Relaxed crystal structures

Fe6Si2N (I4/mmm), relaxed in r2SCAN:
{"group": "I4/mmm", "cell": {"a": 5.497, "c": 6.499}, "sites": [["Fe", "4e", 0, 0, 0.2901], ["Fe", "8h", 0.2445, 0.2445, 0], ["Si", "4d", 0, 0.5, 0.25], ["N", "2a", 0, 0, 0]]}

Fe6Si2H (Fm-3m), relaxed in r2SCAN:
{"group": "Fm-3m", "cell": {"a": 7.258}, "sites": [["Si", "8c", 0.25, 0.25, 0.25], ["Fe", "24e", 0.2538, 0, 0], ["H", "4a", 0, 0, 0]]}

Mn2CoH6 (Fm-3m), relaxed in r2SCAN:
{"group": "Fm-3m", "cell": {"a": 6.268}, "sites": [["Mn", "8c", 0.25, 0.25, 0.25], ["H", "24e", 0.2471, 0, 0], ["Co", "4a", 0, 0, 0]]}

Fe6P2H (Fm-3m), relaxed in r2SCAN:
{"group": "Fm-3m", "cell": {"a": 7.301}, "sites": [["P", "8c", 0.25, 0.25, 0.25], ["Fe", "24e", 0.2539, 0, 0], ["H", "4a", 0, 0, 0]]}

Fe6Be2H (Fm-3m), relaxed in r2SCAN:
{"group": "Fm-3m", "cell": {"a": 7.082}, "sites": [["Be", "8c", 0.25, 0.25, 0.25], ["Fe", "24e", 0.2536, 0, 0], ["H", "4a", 0, 0, 0]]}

Fe6Be2N (Fm-3m), relaxed in r2SCAN:
{"group": "Fm-3m", "cell": {"a": 7.239}, "sites": [["Be", "8c", 0.25, 0.25, 0.25], ["Fe", "24e", 0.2626, 0, 0], ["N", "4a", 0, 0, 0]]}

Fe2Co6H (Fm-3m), relaxed in r2SCAN:
{"group": "Fm-3m", "cell": {"a": 7.125}, "sites": [["Fe", "8c", 0.25, 0.25, 0.25], ["Co", "24e", 0.2538, 0, 0], ["H", "4a", 0, 0, 0]]}

Fe6Al2H (Fm-3m), relaxed in r2SCAN:
{"group": "Fm-3m", "cell": {"a": 7.344}, "sites": [["Al", "8c", 0.25, 0.25, 0.25], ["Fe", "24e", 0.254, 0, 0], ["H", "4a", 0, 0, 0]]}
